Relaxed structures: R-3m Y2C(0001) on I41/amd Mo2N(001)

5 cells of Y2C(0001) on 3 of Mo2N(001), with [10-10] along [110]; the film is strained by +0.0% and −3.8% in the plane and +1.4% along its normal. The learned potential PET-MAD placed the film on the substrate, for up to three pairs of terminations. DFT then relaxed up to 6 Å on each side of the interface, with the rest of the substrate held and the rest of the film rigid, and the same atoms of each slab alone.

The strained slab of R-3m Y2C(0001) alone (10 C and 20 Y atoms), relaxed in r2SCAN+rVV10:
30
Lattice="4.2552 4.2552 0 -8.5105 4.2552 0 0 0 22.4" pbc="T T F"
Y -0.911 0.851 6.846
Y -3.464 3.404 6.846
Y -0.059 4.255 6.846
Y -6.017 5.957 6.846
Y -2.613 6.808 6.846
C -1.488 2.831 8.107
C 1.916 3.682 8.107
C -7.445 4.533 8.107
C -4.041 5.384 8.107
C -0.637 6.235 8.107
Y 0.502 2.259 9.543
Y -5.455 3.961 9.543
Y -2.051 4.812 9.544
Y 1.353 5.663 9.544
Y -4.604 7.365 9.543
Y -1.469 2.8 12.911
Y 1.935 3.651 12.911
Y -7.427 4.503 12.911
Y -4.023 5.354 12.911
Y -0.618 6.205 12.911
C 0.509 2.228 14.303
C -5.449 3.931 14.303
C -2.044 4.782 14.303
C 1.36 5.633 14.303
C -4.598 7.335 14.303
Y -0.911 0.805 15.626
Y -3.464 3.358 15.626
Y -0.06 4.209 15.626
Y -6.017 5.911 15.626
Y -2.613 6.762 15.626
